Relaxed structures from a DFT study of these cases, among others:
- the reaction YH2* + F* + H2(g) → YH3* + HF(g) at a top Y atom (originally bonded to 8 F) on YF3(010)
- the reaction YH3* → Y vacancy + YH3(g) at a top Y atom (originally bonded to 8 F) on YF3(010)
- the reaction Y* + 3 F* → Y vacancy + YF3(g) at a top Y atom (originally bonded to 8 F) on YF3(010)
- the reaction Y* + 3 F* + 3 H2(g) → Y vacancy + YH3(g) + 3 HF(g) at a top Y atom (originally bonded to 8 F) on YF3(010)
- the etch reaction YF3(s) + 3 H2(g) → YH3(g) + 3 HF(g) of bulk YF3 (Pnma)
- the reaction YH2* + F* + SiH4(g) → YH3* + SiH3F(g) at a top Y atom (originally bonded to 8 F) on YF3(010)
- the reaction Y* + 3 F* + 3 SiH4(g) → Y vacancy + YH3(g) + 3 SiH3F(g) at a top Y atom (originally bonded to 8 F) on YF3(010)
- a top Y atom (originally bonded to 8 F) carrying 2 H (the surface has 2 F fewer) on YF3(010)

They can include metastable forms and reference structures, such as a clean host or a free molecule. Learned potentials proposed many of the starting structures, and made any amorphous part.

A slab (105 F, 3 H and 36 Y atoms), relaxed in r2SCAN+rVV10 with the first 36 atoms held:
144
Lattice="13.0249 0 0 4.3416 12.7437 0 0 0 30" pbc="T T F"
F 1.567 1.014 6
F 5.909 1.014 6
F 10.25 1.014 6
F 4.946 4.2 6
F 9.287 4.2 6
F 13.629 4.2 6
F 5.909 7.386 6
F 10.25 7.386 6
F 14.592 7.386 6
F 4.946 10.572 6
F 9.287 10.572 6
F 13.629 10.572 6
F 3.89 0.137 7.216
F 8.231 0.137 7.216
F 12.573 0.137 7.216
F 2.623 3.323 7.216
F 6.965 3.323 7.216
F 11.306 3.323 7.216
F 3.889 6.509 7.216
F 8.231 6.509 7.216
F 12.573 6.509 7.216
F 6.965 9.695 7.216
F 11.306 9.695 7.216
F 15.648 9.695 7.216
Y 4.694 2.387 7.258
Y 9.035 2.386 7.258
Y 13.377 2.387 7.258
Y 6.161 5.572 7.258
Y 10.502 5.572 7.258
Y 14.844 5.572 7.258
Y 4.694 8.758 7.258
Y 9.035 8.758 7.258
Y 13.377 8.758 7.258
Y 6.161 11.944 7.258
Y 10.502 11.944 7.258
Y 14.844 11.944 7.258
F 1.619 1.058 8.57
F 5.962 1.059 8.571
F 10.306 1.058 8.571
F 4.893 4.244 8.572
F 9.237 4.242 8.57
F 13.571 4.249 8.573
F 5.961 7.428 8.572
F 10.299 7.426 8.572
F 14.644 7.427 8.574
F 4.898 10.611 8.574
F 9.235 10.616 8.571
F 13.578 10.614 8.572
F 3.818 2.144 9.389
F 8.167 2.139 9.387
F 12.505 2.146 9.392
F 2.692 5.329 9.392
F 7.036 5.327 9.387
F 11.368 5.329 9.406
F 3.823 8.513 9.392
F 8.16 8.514 9.384
F 12.505 8.511 9.396
F 7.034 11.701 9.388
F 11.377 11.698 9.389
F 15.721 11.696 9.389
Y 2.459 0.837 10.683
Y 6.808 0.83 10.682
Y 11.152 0.831 10.681
F 6.137 3.045 10.679
F 1.791 3.052 10.694
F 10.488 3.058 10.689
Y 4.049 4.018 10.685
Y 8.394 4.016 10.677
Y 12.717 4.033 10.692
F 4.722 6.229 10.686
F 9.062 6.226 10.685
F 13.389 6.23 10.706
Y 2.462 7.204 10.685
Y 6.809 7.2 10.681
Y 11.134 7.198 10.705
F 6.151 9.415 10.698
F 10.48 9.424 10.691
F 14.821 9.414 10.687
Y 4.056 10.389 10.687
Y 8.395 10.393 10.679
Y 12.733 10.383 10.684
F 4.72 12.605 10.682
F 9.063 12.606 10.679
F 13.407 12.601 10.68
F 3.825 2.14 11.976
F 8.169 2.145 11.97
F 12.509 2.143 11.979
F 2.688 5.325 11.979
F 7.043 5.319 11.976
H 11.362 5.388 11.96
F 3.833 8.511 11.976
F 8.215 8.485 11.958
F 12.489 8.505 11.992
F 7.036 11.702 11.972
F 11.384 11.702 11.977
F 15.723 11.698 11.977
F 1.622 1.053 12.797
F 5.967 1.06 12.794
F 10.313 1.056 12.79
F 4.901 4.244 12.796
F 9.269 4.243 12.773
F 13.539 4.264 12.8
F 5.98 7.424 12.792
H 10.319 7.362 12.782
F 14.661 7.44 12.796
F 4.897 10.617 12.799
F 9.238 10.622 12.781
F 13.588 10.607 12.793
F 3.899 0.134 14.147
F 8.238 0.13 14.15
Y 4.698 2.386 14.106
Y 9.051 2.397 14.097
Y 13.381 2.382 14.109
F 2.621 3.325 14.133
F 6.982 3.325 14.143
F 11.302 3.321 14.148
Y 6.184 5.567 14.108
Y 10.535 5.578 14.056
Y 14.849 5.574 14.107
F 3.9 6.51 14.149
F 8.264 6.525 14.121
F 12.599 6.504 14.119
Y 9.076 8.739 14.065
Y 4.713 8.754 14.108
Y 13.387 8.757 14.11
F 6.984 9.68 14.119
F 11.314 9.689 14.118
Y 6.176 11.937 14.108
Y 10.508 11.944 14.106
Y 14.846 11.946 14.109
F 12.578 0.133 14.159
F 15.663 9.698 14.16
H 9.292 4.216 15.3
F 10.31 7.394 15.305
F 9.306 10.554 15.348
F 1.579 1.014 15.362
F 5.911 1.016 15.364
F 10.255 1.02 15.363
F 4.959 4.197 15.362
F 13.637 4.196 15.365
F 5.928 7.375 15.363
F 14.594 7.381 15.371
F 4.979 10.56 15.372
F 13.629 10.571 15.366

A slab (105 F, 3 H and 36 Y atoms), relaxed in r2SCAN+rVV10 with the first 36 atoms held:
144
Lattice="13.0249 0 0 4.3416 12.7437 0 0 0 30" pbc="T T F"
F 1.567 1.014 6
F 5.909 1.014 6
F 10.25 1.014 6
F 4.946 4.2 6
F 9.287 4.2 6
F 13.629 4.2 6
F 5.909 7.386 6
F 10.25 7.386 6
F 14.592 7.386 6
F 4.946 10.572 6
F 9.287 10.572 6
F 13.629 10.572 6
F 3.89 0.137 7.216
F 8.231 0.137 7.216
F 12.573 0.137 7.216
F 2.623 3.323 7.216
F 6.965 3.323 7.216
F 11.306 3.323 7.216
F 3.889 6.509 7.216
F 8.231 6.509 7.216
F 12.573 6.509 7.216
F 6.965 9.695 7.216
F 11.306 9.695 7.216
F 15.648 9.695 7.216
Y 4.694 2.387 7.258
Y 9.035 2.386 7.258
Y 13.377 2.387 7.258
Y 6.161 5.572 7.258
Y 10.502 5.572 7.258
Y 14.844 5.572 7.258
Y 4.694 8.758 7.258
Y 9.035 8.758 7.258
Y 13.377 8.758 7.258
Y 6.161 11.944 7.258
Y 10.502 11.944 7.258
Y 14.844 11.944 7.258
F 1.619 1.058 8.571
F 5.964 1.062 8.57
F 10.304 1.056 8.571
F 4.892 4.245 8.571
F 9.24 4.245 8.572
F 13.573 4.246 8.574
F 5.961 7.427 8.573
F 10.305 7.427 8.569
F 14.639 7.423 8.576
F 4.894 10.613 8.571
F 9.235 10.616 8.57
F 13.575 10.617 8.57
F 3.818 2.143 9.39
F 8.169 2.149 9.397
F 12.502 2.141 9.391
F 2.689 5.329 9.394
F 7.038 5.327 9.397
F 11.374 5.323 9.396
F 3.819 8.509 9.389
F 8.162 8.513 9.388
F 12.509 8.512 9.387
F 7.035 11.7 9.389
F 11.376 11.705 9.388
F 15.718 11.694 9.388
Y 2.461 0.834 10.684
Y 6.806 0.841 10.68
Y 11.152 0.824 10.68
F 1.788 3.046 10.693
F 6.134 3.046 10.688
F 10.489 3.048 10.692
Y 4.05 4.018 10.685
Y 8.42 4.031 10.699
Y 12.715 4.02 10.69
F 4.721 6.227 10.689
F 9.065 6.239 10.681
F 13.375 6.226 10.716
Y 2.46 7.205 10.687
Y 6.806 7.202 10.685
Y 11.155 7.195 10.681
F 6.137 9.415 10.682
F 10.483 9.422 10.681
F 14.821 9.417 10.682
Y 4.054 10.386 10.685
Y 8.397 10.391 10.682
Y 12.731 10.391 10.682
F 4.719 12.602 10.682
F 9.063 12.608 10.682
F 13.401 12.61 10.684
H 11.308 5.314 11.937
F 3.822 2.141 11.978
F 12.504 2.137 11.982
F 8.177 2.176 11.977
F 2.681 5.324 11.978
F 7.068 5.316 11.992
F 3.827 8.51 11.974
F 8.163 8.516 11.975
F 12.513 8.516 11.972
F 7.035 11.699 11.975
F 11.376 11.704 11.972
F 15.721 11.695 11.978
F 1.618 1.054 12.798
F 5.972 1.065 12.794
F 10.309 1.054 12.782
H 9.273 4.227 12.798
F 4.896 4.251 12.796
F 13.532 4.258 12.796
F 5.959 7.415 12.795
F 10.314 7.426 12.759
F 14.662 7.441 12.797
F 4.897 10.611 12.798
F 9.238 10.618 12.793
F 13.579 10.616 12.793
Y 10.509 5.558 14.027
F 3.89 0.138 14.145
F 8.235 0.124 14.144
Y 4.692 2.386 14.105
Y 9.04 2.406 14.073
Y 13.372 2.381 14.108
F 2.612 3.326 14.135
F 6.967 3.316 14.135
F 11.281 3.339 14.143
Y 6.178 5.566 14.115
Y 14.834 5.574 14.106
F 8.237 6.529 14.115
F 12.59 6.496 14.092
Y 4.697 8.752 14.111
Y 9.048 8.754 14.101
Y 13.378 8.758 14.104
F 6.972 9.689 14.149
F 11.309 9.695 14.138
Y 6.165 11.939 14.11
Y 10.507 11.945 14.106
Y 14.837 11.95 14.11
F 12.571 0.136 14.155
F 3.884 6.509 14.162
F 15.652 9.694 14.155
H 9.231 4.247 15.209
F 10.274 7.371 15.323
F 1.567 1.015 15.364
F 5.905 1.015 15.364
F 10.252 1.036 15.35
F 4.954 4.192 15.367
F 13.622 4.192 15.363
F 5.917 7.379 15.367
F 14.571 7.379 15.371
F 4.955 10.566 15.369
F 9.295 10.569 15.364
F 13.629 10.57 15.366

A slab (105 F, 3 H and 36 Y atoms), relaxed in r2SCAN+rVV10 with the first 36 atoms held:
144
Lattice="13.0249 0 0 4.3416 12.7437 0 0 0 30" pbc="T T F"
F 1.567 1.014 6
F 5.909 1.014 6
F 10.25 1.014 6
F 4.946 4.2 6
F 9.287 4.2 6
F 13.629 4.2 6
F 5.909 7.386 6
F 10.25 7.386 6
F 14.592 7.386 6
F 4.946 10.572 6
F 9.287 10.572 6
F 13.629 10.572 6
F 3.89 0.137 7.216
F 8.231 0.137 7.216
F 12.573 0.137 7.216
F 2.623 3.323 7.216
F 6.965 3.323 7.216
F 11.306 3.323 7.216
F 3.889 6.509 7.216
F 8.231 6.509 7.216
F 12.573 6.509 7.216
F 6.965 9.695 7.216
F 11.306 9.695 7.216
F 15.648 9.695 7.216
Y 4.694 2.387 7.258
Y 9.035 2.386 7.258
Y 13.377 2.387 7.258
Y 6.161 5.572 7.258
Y 10.502 5.572 7.258
Y 14.844 5.572 7.258
Y 4.694 8.758 7.258
Y 9.035 8.758 7.258
Y 13.377 8.758 7.258
Y 6.161 11.944 7.258
Y 10.502 11.944 7.258
Y 14.844 11.944 7.258
F 1.619 1.057 8.571
F 5.962 1.059 8.571
F 10.304 1.057 8.571
F 4.893 4.244 8.572
F 9.235 4.243 8.57
F 13.575 4.246 8.573
F 5.961 7.428 8.572
F 10.304 7.425 8.57
F 14.643 7.426 8.574
F 4.894 10.614 8.572
F 9.235 10.615 8.571
F 13.577 10.615 8.571
F 3.818 2.143 9.39
F 8.165 2.141 9.389
F 12.503 2.144 9.392
F 2.691 5.329 9.393
F 7.035 5.329 9.391
F 11.374 5.323 9.394
F 3.821 8.512 9.391
F 8.162 8.512 9.388
F 12.508 8.511 9.39
F 7.035 11.7 9.39
F 11.376 11.7 9.39
F 15.719 11.698 9.39
Y 2.461 0.834 10.684
Y 6.806 0.832 10.684
Y 11.149 0.831 10.683
F 1.793 3.049 10.695
F 6.137 3.047 10.683
F 10.484 3.055 10.689
Y 4.049 4.017 10.686
Y 8.393 4.019 10.678
Y 12.719 4.027 10.691
F 4.719 6.231 10.689
F 9.069 6.226 10.684
F 13.389 6.23 10.7
Y 2.464 7.205 10.686
Y 6.805 7.204 10.684
Y 11.154 7.191 10.686
F 6.139 9.417 10.687
F 10.483 9.419 10.687
F 14.823 9.418 10.685
Y 4.053 10.389 10.686
Y 8.397 10.39 10.684
Y 12.732 10.387 10.684
F 4.718 12.605 10.685
F 9.062 12.606 10.684
F 13.403 12.604 10.684
H 11.376 5.351 11.942
F 3.824 2.14 11.979
F 8.166 2.148 11.974
F 12.504 2.143 11.983
F 2.687 5.324 11.98
F 7.045 5.327 11.982
F 3.828 8.512 11.978
F 8.173 8.507 11.972
F 12.512 8.512 11.978
F 7.035 11.699 11.977
F 11.379 11.702 11.978
F 15.721 11.699 11.979
F 1.621 1.055 12.798
F 5.967 1.06 12.798
F 10.31 1.058 12.794
F 4.9 4.245 12.798
F 9.261 4.246 12.781
F 13.543 4.261 12.802
F 5.968 7.425 12.8
F 10.319 7.416 12.787
F 14.656 7.434 12.799
F 4.895 10.615 12.799
F 9.239 10.617 12.792
F 13.579 10.615 12.797
Y 4.696 2.386 14.109
Y 9.044 2.396 14.102
Y 13.379 2.384 14.11
F 2.62 3.325 14.139
F 6.978 3.326 14.149
Y 6.178 5.571 14.115
Y 10.536 5.567 14.059
Y 14.847 5.574 14.11
F 8.254 6.525 14.148
F 12.59 6.501 14.127
Y 9.045 8.749 14.1
Y 4.7 8.756 14.113
Y 13.38 8.76 14.11
F 6.967 9.689 14.149
F 11.308 9.691 14.142
Y 6.166 11.94 14.111
Y 10.505 11.943 14.111
Y 14.842 11.947 14.112
F 3.893 0.136 14.151
F 8.234 0.131 14.153
F 12.573 0.138 14.158
F 11.299 3.322 14.158
F 3.894 6.508 14.157
F 15.652 9.695 14.157
H 9.297 4.215 15.309
H 10.276 7.373 15.307
F 1.572 1.015 15.366
F 5.908 1.016 15.368
F 10.251 1.021 15.366
F 4.952 4.198 15.365
F 13.634 4.196 15.368
F 5.915 7.381 15.37
F 14.588 7.383 15.371
F 4.953 10.57 15.37
F 9.292 10.563 15.363
F 13.63 10.571 15.369

A slab (105 F, 3 H and 36 Y atoms), relaxed in r2SCAN+rVV10 with the first 36 atoms held:
144
Lattice="13.0249 0 0 4.3416 12.7437 0 0 0 30" pbc="T T F"
F 1.567 1.014 6
F 5.909 1.014 6
F 10.25 1.014 6
F 4.946 4.2 6
F 9.287 4.2 6
F 13.629 4.2 6
F 5.909 7.386 6
F 10.25 7.386 6
F 14.592 7.386 6
F 4.946 10.572 6
F 9.287 10.572 6
F 13.629 10.572 6
F 3.89 0.137 7.216
F 8.231 0.137 7.216
F 12.573 0.137 7.216
F 2.623 3.323 7.216
F 6.965 3.323 7.216
F 11.306 3.323 7.216
F 3.889 6.509 7.216
F 8.231 6.509 7.216
F 12.573 6.509 7.216
F 6.965 9.695 7.216
F 11.306 9.695 7.216
F 15.648 9.695 7.216
Y 4.694 2.387 7.258
Y 9.035 2.386 7.258
Y 13.377 2.387 7.258
Y 6.161 5.572 7.258
Y 10.502 5.572 7.258
Y 14.844 5.572 7.258
Y 4.694 8.758 7.258
Y 9.035 8.758 7.258
Y 13.377 8.758 7.258
Y 6.161 11.944 7.258
Y 10.502 11.944 7.258
Y 14.844 11.944 7.258
F 1.62 1.057 8.571
F 5.963 1.061 8.571
F 10.303 1.056 8.571
F 4.894 4.244 8.572
F 9.239 4.244 8.575
F 13.577 4.242 8.572
F 5.961 7.426 8.573
F 10.303 7.431 8.57
F 14.641 7.426 8.573
F 4.893 10.613 8.571
F 9.233 10.616 8.571
F 13.574 10.617 8.571
F 3.82 2.142 9.391
F 8.167 2.148 9.399
F 12.502 2.139 9.389
F 2.693 5.328 9.392
F 7.039 5.325 9.402
F 11.379 5.33 9.383
F 3.819 8.508 9.39
F 8.162 8.512 9.39
F 12.505 8.516 9.388
F 7.033 11.7 9.39
F 11.372 11.704 9.39
F 15.717 11.694 9.387
Y 2.46 0.833 10.685
Y 6.804 0.841 10.683
Y 11.146 0.822 10.682
F 1.789 3.044 10.682
F 6.134 3.049 10.691
F 10.483 3.045 10.687
Y 4.051 4.017 10.685
Y 8.417 4.025 10.707
Y 12.728 4.014 10.68
F 4.723 6.226 10.693
F 9.065 6.238 10.688
F 13.394 6.229 10.693
Y 2.459 7.202 10.687
Y 6.806 7.2 10.686
Y 11.148 7.209 10.677
F 6.135 9.414 10.682
F 10.479 9.423 10.681
F 14.817 9.414 10.682
Y 4.05 10.384 10.684
Y 8.391 10.392 10.683
Y 12.732 10.394 10.684
F 4.716 12.601 10.683
F 9.059 12.61 10.685
F 13.398 12.608 10.68
F 3.815 2.146 11.982
F 12.497 2.132 11.978
F 8.168 2.169 11.985
F 2.685 5.322 11.981
F 7.072 5.324 12.003
F 11.339 5.318 11.955
F 3.82 8.507 11.978
F 8.159 8.515 11.975
F 12.504 8.513 11.972
F 7.03 11.699 11.977
F 11.377 11.709 11.977
F 15.714 11.687 11.974
F 10.293 1.039 12.781
F 1.615 1.059 12.796
F 5.967 1.07 12.798
F 4.897 4.249 12.798
H 9.271 4.205 12.814
F 13.558 4.233 12.793
F 5.961 7.42 12.8
F 10.303 7.443 12.791
F 14.644 7.428 12.8
F 4.892 10.609 12.796
F 9.236 10.624 12.79
F 13.571 10.609 12.797
F 12.568 0.125 14.138
Y 4.688 2.391 14.111
Y 9.052 2.405 14.091
Y 13.351 2.376 14.104
H 11.251 3.321 14.07
Y 6.162 5.571 14.118
Y 10.481 5.571 14.072
Y 14.825 5.566 14.109
F 12.566 6.496 14.12
Y 4.689 8.755 14.112
Y 9.037 8.763 14.102
Y 13.364 8.751 14.111
F 11.3 9.699 14.143
Y 6.156 11.943 14.109
Y 14.834 11.941 14.11
Y 10.504 11.951 14.109
F 3.884 0.145 14.151
F 8.237 0.124 14.157
F 2.616 3.333 14.164
F 6.983 3.35 14.153
F 3.878 6.506 14.162
F 8.248 6.511 14.154
F 6.96 9.694 14.153
F 15.643 9.686 14.156
F 9.318 4.205 15.347
H 10.258 7.39 15.314
F 1.548 1.015 15.364
F 5.904 1.023 15.366
F 10.273 1.027 15.352
F 4.949 4.197 15.373
F 13.581 4.183 15.353
F 5.909 7.384 15.371
F 14.566 7.372 15.373
F 4.941 10.57 15.368
F 9.285 10.577 15.363
F 13.624 10.562 15.37

A molecule (3 H and 1 Y atoms), relaxed in r2SCAN+rVV10:
4
pbc="F F F"
Y 0.162 -0.112 0.232
H 0.738 -1.268 -1.26
H -1.689 -0.378 0.864
H 0.79 1.758 0.165
